Relaxed structures: Im-3m Nb(111) on P-1 In4Sn3O12(001)

4 cells of Nb(111) on 2 of In4Sn3O12(001), with [1-21] along [110]; the film is strained by +2.0% and −0.4% in the plane and −1.2% along its normal. The learned potential PET-MAD placed the film on the substrate, for up to three pairs of terminations. DFT then relaxed up to 6 Å on each side of the interface, with the rest of the substrate held and the rest of the film rigid, and the same atoms of each slab alone.

The strained slab of Im-3m Nb(111) alone (Nb52), relaxed in r2SCAN+rVV10:
52
Lattice="5.1666 6.1835 0 -7.1886 6.1835 0 0 0 24" pbc="T T F"
Nb -1.607 3.123 6.706
Nb 2.774 4.671 6.705
Nb -5.204 6.216 6.705
Nb -0.823 7.76 6.705
Nb 1.052 2.616 7.404
Nb -2.542 5.707 7.404
Nb 1.838 7.253 7.404
Nb -1.756 10.344 7.404
Nb 0.112 5.193 8.172
Nb 4.493 6.739 8.172
Nb -3.483 8.285 8.173
Nb 0.898 9.831 8.173
Nb -1.612 3.128 9.239
Nb 2.769 4.674 9.238
Nb -5.206 6.219 9.238
Nb -0.826 7.765 9.238
Nb 1.047 2.613 10.137
Nb -2.546 5.705 10.138
Nb 1.834 7.252 10.138
Nb -1.761 10.342 10.137
Nb 0.111 5.198 11.07
Nb 4.491 6.743 11.07
Nb -3.484 8.29 11.07
Nb 0.897 9.835 11.07
Nb -1.613 3.142 11.999
Nb 2.768 4.687 11.999
Nb -5.207 6.233 11.999
Nb -0.827 7.779 11.999
Nb 1.047 2.636 12.935
Nb -2.547 5.727 12.935
Nb 1.833 7.273 12.935
Nb -1.761 10.365 12.935
Nb -0.674 0.583 13.881
Nb -4.268 3.675 13.881
Nb 0.112 5.221 13.881
Nb -3.482 8.313 13.881
Nb -1.611 3.161 14.786
Nb 2.769 4.707 14.786
Nb -5.205 6.253 14.786
Nb -0.825 7.799 14.786
Nb 1.043 2.65 15.839
Nb -2.551 5.742 15.839
Nb 1.83 7.288 15.839
Nb -1.765 10.38 15.839
Nb -0.678 0.6 16.636
Nb -4.272 3.692 16.636
Nb 0.108 5.238 16.636
Nb -3.486 8.329 16.636
Nb -1.611 3.174 17.32
Nb 2.77 4.72 17.32
Nb -5.205 6.265 17.32
Nb -0.824 7.811 17.32

The interface (In32Nb52O96Sn24), relaxed in r2SCAN+rVV10:
204
Lattice="5.1666 6.1835 0 -7.1886 6.1835 0 0 0 50.4" pbc="T T F"
O -6.968 6.441 7.488
O -0.79 6.442 7.488
O -4.301 7.819 7.62
O 1.877 7.819 7.62
Sn -2.446 7.242 8.023
Sn 3.732 7.242 8.023
O -1.175 3.173 8.22
O -2.186 9.357 8.22
In -3.239 3.551 8.527
In 2.939 3.552 8.527
O -3.585 5.561 8.829
O 2.593 5.561 8.829
In -5.605 6.718 9.063
In 0.573 6.718 9.063
O 1.408 2.676 9.621
O 0.397 8.859 9.621
O -0.877 1.22 9.991
O -1.887 7.404 9.991
Sn -0.455 3.22 10.152
Sn -1.466 9.403 10.152
O -0.201 5.202 10.389
O -1.212 11.386 10.389
O -2.459 3.621 10.71
O -3.47 9.805 10.71
In -2.764 5.779 10.97
In 3.414 5.779 10.97
O -4.552 6.997 11.158
O 1.626 6.997 11.158
O 0.324 3.021 12.041
Sn -4.796 8.829 12.029
Sn 1.382 8.829 12.029
O -0.687 9.204 12.041
In -5.782 5.579 12.47
In 0.395 5.579 12.47
O -3.869 4.69 12.683
O 2.308 4.69 12.683
O -1.661 6.209 12.687
O 4.517 6.209 12.687
O -2.318 2.848 13.584
O -5.538 7.512 13.58
O 0.64 7.512 13.58
O -3.329 9.031 13.584
In -0.429 1.951 13.761
In -1.44 8.135 13.761
Sn -2.413 4.865 14.243
Sn 3.765 4.865 14.243
O -0.325 4.611 14.297
O -1.336 10.794 14.297
O -2.722 6.713 15.05
O 3.455 6.713 15.05
In -4.565 7.953 15.369
In 1.612 7.953 15.369
O -3.75 3.975 15.558
O 2.428 3.975 15.558
O 0.267 2.336 15.804
O -0.744 8.519 15.804
Sn 0.493 4.346 16.183
Sn -0.518 10.529 16.183
O -5.316 6.324 16.623
O 0.862 6.324 16.623
O -1.417 4.826 16.692
O -2.428 11.009 16.692
In -0.678 0.782 16.957
In -1.689 6.966 16.957
O -3.55 8.162 17.269
O 2.628 8.162 17.269
In -2.761 3.92 18.039
In -3.773 10.104 18.039
O 1.243 4.09 18.103
O 0.232 10.274 18.103
Sn -4.705 6.848 18.549
Sn 1.473 6.848 18.549
O 0.477 1.328 18.651
O -2.873 6 18.697
O 3.305 6 18.697
O -0.534 7.511 18.651
O -1.232 3.953 19.648
O -2.243 10.136 19.648
O -4.581 8.625 19.694
O 1.596 8.625 19.694
Sn 0.6 3.104 19.796
Sn -0.411 9.287 19.796
O -5.347 5.862 20.242
O 0.83 5.862 20.242
In -1.343 6.032 20.306
In 4.834 6.032 20.306
O -0.555 1.79 21.076
O -1.566 7.974 21.076
In -2.416 2.986 21.388
In -3.427 9.17 21.388
O 1.211 3.628 21.722
O -2.688 5.126 21.653
O 3.49 5.126 21.653
O 0.2 9.812 21.722
Sn -4.597 5.607 22.163
Sn 1.58 5.607 22.163
O -4.371 7.616 22.541
O 1.806 7.616 22.541
O -6.532 5.978 22.787
O -0.355 5.978 22.787
In 0.461 1.999 22.976
In -0.55 8.183 22.976
O -1.382 3.239 23.296
O -2.393 9.423 23.296
O -3.78 5.342 24.048
O 2.398 5.342 24.048
Sn -1.692 5.087 24.102
Sn -2.703 11.271 24.102
In -3.676 8.001 24.584
In 2.502 8.001 24.584
O -0.776 0.921 24.761
O 1.433 2.44 24.765
O -1.787 7.104 24.761
O 0.422 8.623 24.765
O -3.447 9.929 25.61
O -1.211 11.453 25.64
O -2.411 3.738 25.724
O -0.261 5.271 25.714
In -4.503 4.331 25.8
In 1.639 4.368 25.793
Sn 0.645 1.132 26.261
O 1.771 7.055 26.36
Sn -0.321 7.232 26.365
O -4.485 7.111 26.501
O -0.665 9.081 27.096
O 0.345 2.954 27.166
In -2.433 10.47 27.338
O 4.484 6.453 27.505
In -1.479 4.104 27.62
O 2.386 4.738 27.759
O -3.826 4.768 27.851
O -1.669 6.311 27.901
Sn 2.604 6.713 28.226
Sn -3.658 6.752 28.363
O -3.316 8.816 28.558
O 0.678 7.079 28.718
O -2.361 2.522 28.891
In 0.514 9.303 28.868
In 1.541 3.223 28.95
O -5.473 7.315 29.155
O -1.378 10.739 29.186
O -0.139 4.206 29.7
O 3.379 5.932 29.991
In -0.829 6.385 30.156
O -0.825 8.481 30.287
Sn -2.583 9.524 30.35
O -3.142 6.635 30.472
In -6.364 6.103 30.625
O -3.989 3.944 30.754
Sn -2.272 2.474 31.069
O 1.402 2.805 31.785
Nb -0.251 4.272 31.876
Nb 3.428 5.924 31.914
Nb -4.231 7.684 31.894
O 1.579 5.176 31.976
Nb -0.041 9.162 32.126
Nb -3.308 5.011 32.469
Nb 0.09 1.723 32.938
Nb 0.937 6.766 33.074
Nb -2.594 9.676 33.092
Nb 1.966 3.924 33.699
Nb -5.947 5.512 33.679
Nb -1.652 7.022 33.794
Nb -2.448 2.535 33.88
Nb -0.708 4.446 34.721
Nb -4.25 7.464 34.678
Nb 3.691 6.049 34.82
Nb 0.071 9.153 34.853
Nb 0.268 1.865 35.708
Nb -3.344 4.998 35.674
Nb 1.012 6.516 35.778
Nb -2.595 9.602 35.794
Nb -2.409 2.403 36.684
Nb 1.969 3.911 36.675
Nb -6.005 5.477 36.675
Nb -1.651 6.989 36.666
Nb -0.701 4.423 37.598
Nb 3.679 5.969 37.598
Nb -4.296 7.514 37.598
Nb 0.085 9.06 37.598
Nb 0.233 1.837 38.534
Nb -3.361 4.929 38.534
Nb 1.02 6.474 38.534
Nb -2.575 9.566 38.534
Nb -2.426 2.343 39.48
Nb 1.954 3.889 39.48
Nb -6.021 5.435 39.48
Nb -1.64 6.981 39.48
Nb -0.703 4.403 40.385
Nb 3.677 5.949 40.385
Nb -4.297 7.495 40.385
Nb 0.083 9.041 40.385
Nb 0.237 1.822 41.437
Nb -3.358 4.914 41.437
Nb 1.023 6.46 41.437
Nb -2.571 9.551 41.437
Nb -2.422 2.326 42.235
Nb 1.958 3.872 42.235
Nb -6.016 5.418 42.235
Nb -1.636 6.964 42.235
Nb -0.704 4.391 42.918
Nb 3.677 5.936 42.918
Nb -4.298 7.482 42.918
Nb 0.082 9.028 42.918

The interface (In32Nb52O96Sn24), relaxed in r2SCAN+rVV10:
204
Lattice="5.1666 6.1835 0 -7.1886 6.1835 0 0 0 50.4" pbc="T T F"
O -3.081 6.325 7.161
O 3.097 6.325 7.161
Sn -1.984 1.909 7.907
Sn -2.995 8.092 7.907
O -4.879 8.782 7.935
O 1.298 8.782 7.935
O -1.381 3.777 8.056
O -2.392 9.961 8.056
In -3.779 4.721 8.338
In 2.399 4.721 8.338
O -5.621 5.727 8.716
O 0.556 5.727 8.716
O -0.847 1.602 9.542
In -5.889 7.658 9.501
In 0.289 7.658 9.501
O -1.858 7.786 9.542
Sn -0.599 4.452 9.899
Sn -1.61 10.636 9.899
O -2.618 5.099 10.067
O 3.56 5.099 10.067
O 1.194 3.542 10.162
O 0.183 9.726 10.162
O -4.294 7.723 11.019
O 1.884 7.723 11.019
O -6.665 6.222 11.128
O -0.487 6.222 11.128
Sn -2.489 6.831 11.254
Sn 3.688 6.831 11.254
O -1.264 3.483 11.652
In -3.429 3.615 11.708
In 2.749 3.615 11.708
O -2.275 9.666 11.652
O -3.661 5.556 12.502
O 2.516 5.557 12.502
In -5.51 6.755 12.807
In 0.668 6.755 12.807
O -0.872 1.214 13.141
O 1.407 2.712 13.072
O -1.883 7.397 13.141
O 0.396 8.895 13.072
Sn -0.503 3.192 13.581
Sn -1.514 9.376 13.581
O -0.277 5.202 13.96
O -1.288 11.385 13.96
O -2.438 3.563 14.206
O -3.449 9.746 14.206
In -2.633 5.768 14.395
In 3.544 5.768 14.395
O -4.476 7.008 14.714
O 1.701 7.008 14.714
O 0.315 2.927 15.467
Sn -4.785 8.856 15.52
Sn 1.392 8.856 15.52
O -0.696 9.111 15.467
In -5.759 5.586 16.002
In 0.419 5.586 16.002
O -3.869 4.69 16.18
O 2.308 4.69 16.18
O -1.661 6.209 16.184
O 4.517 6.209 16.184
O -2.318 2.848 17.081
O -5.538 7.512 17.077
O 0.64 7.512 17.077
O -3.329 9.031 17.081
In -0.429 1.951 17.258
In -1.44 8.135 17.258
Sn -2.413 4.865 17.74
Sn 3.765 4.865 17.74
O -0.325 4.611 17.794
O -1.336 10.794 17.794
O -2.722 6.713 18.546
O 3.455 6.713 18.546
In -4.565 7.953 18.866
In 1.612 7.953 18.866
O -3.75 3.975 19.055
O 2.428 3.975 19.055
O 0.267 2.336 19.301
O -0.744 8.519 19.301
Sn 0.493 4.346 19.679
Sn -0.518 10.529 19.679
O -5.316 6.324 20.119
O 0.862 6.324 20.119
O -1.417 4.826 20.189
O -2.428 11.009 20.189
In -0.678 0.782 20.454
In -1.689 6.966 20.454
O -3.55 8.162 20.766
O 2.628 8.162 20.766
In -2.761 3.92 21.536
In -3.773 10.104 21.536
O 1.243 4.09 21.6
O 0.232 10.274 21.6
Sn -4.705 6.848 22.045
Sn 1.473 6.848 22.045
O 0.477 1.328 22.147
O -0.534 7.511 22.147
O -2.873 6 22.193
O 3.305 6 22.193
O -1.232 3.953 23.145
O -2.243 10.136 23.145
O -4.581 8.625 23.191
O 1.596 8.625 23.191
Sn 0.6 3.104 23.293
Sn -0.411 9.287 23.293
O -5.347 5.862 23.739
O 0.83 5.862 23.739
In -1.343 6.032 23.803
In 4.834 6.032 23.803
O -0.555 1.79 24.573
O -1.566 7.974 24.573
In -2.416 2.986 24.885
In -3.427 9.17 24.885
O -2.688 5.126 25.15
O 3.49 5.126 25.15
O 1.211 3.628 25.219
O 0.2 9.812 25.219
Sn -4.588 5.614 25.648
Sn 1.581 5.598 25.675
O -4.387 7.622 26.035
O 1.847 7.602 26.05
O -6.546 5.978 26.237
O -0.347 5.998 26.291
In 0.5 1.996 26.435
In -0.549 8.187 26.444
O -1.353 3.254 26.828
O -2.414 9.379 26.783
Sn -2.744 11.221 27.53
O 2.373 5.22 27.579
O -3.688 5.453 27.567
Sn -1.598 5.104 27.677
In -3.657 7.976 28.087
In 2.515 8.075 28.063
O -0.863 0.87 28.248
O 0.474 8.674 28.204
O 1.455 2.318 28.289
O -1.758 7.163 28.277
O -1.204 11.379 28.9
O -2.385 3.772 29.249
O -0.157 5.357 29.154
O -3.426 9.831 29.22
In -4.426 4.515 29.316
In 1.675 4.368 29.544
Sn 0.678 0.896 29.614
Sn -0.244 7.395 29.702
O 1.797 7.142 30.058
O -4.536 6.715 30.203
O -0.16 9.295 30.624
O 0.846 2.567 30.834
In -1.315 3.082 31.05
O 4.597 6.313 31.189
O -1.566 6.986 31.185
In -3.02 10.105 31.26
Nb 2.618 6.659 31.846
Nb -4.739 7.602 32.091
Nb -1.146 5.49 32.423
Nb -0.245 9.764 32.52
Nb 1.456 4.473 32.958
Nb -6.708 6.098 33.034
Nb -2.15 7.782 33.142
Nb -2.904 3.024 33.362
Nb -0.297 2.52 34.035
Nb -3.167 10.21 34.046
Nb -3.865 5.664 34.053
Nb 0.536 7.14 34.083
Nb 3.158 6.603 34.924
Nb -4.871 8.151 34.953
Nb -1.183 5.101 35.076
Nb -0.506 9.741 35.147
Nb 1.438 4.547 35.919
Nb -2.948 3.025 36.02
Nb -6.589 6.138 35.964
Nb -2.191 7.675 36.017
Nb -0.291 2.492 36.901
Nb -3.904 5.652 36.929
Nb 0.522 7.135 36.937
Nb -3.166 10.266 36.925
Nb -1.239 5.111 37.844
Nb 3.141 6.657 37.844
Nb -4.833 8.202 37.844
Nb -0.453 9.748 37.844
Nb -2.96 3.059 38.78
Nb 1.42 4.605 38.78
Nb -6.554 6.151 38.78
Nb -2.174 7.696 38.78
Nb -0.301 2.553 39.726
Nb -3.895 5.644 39.726
Nb 0.486 7.19 39.726
Nb -3.109 10.282 39.726
Nb -1.238 5.13 40.631
Nb 3.143 6.676 40.631
Nb -4.832 8.222 40.631
Nb -0.451 9.768 40.631
Nb -2.963 3.074 41.684
Nb 1.417 4.62 41.684
Nb -6.558 6.165 41.684
Nb -2.177 7.711 41.684
Nb -0.305 2.569 42.481
Nb -3.899 5.661 42.481
Nb 0.482 7.207 42.481
Nb -3.113 10.299 42.481
Nb -1.237 5.143 43.165
Nb 3.143 6.689 43.165
Nb -4.831 8.234 43.165
Nb -0.451 9.78 43.165
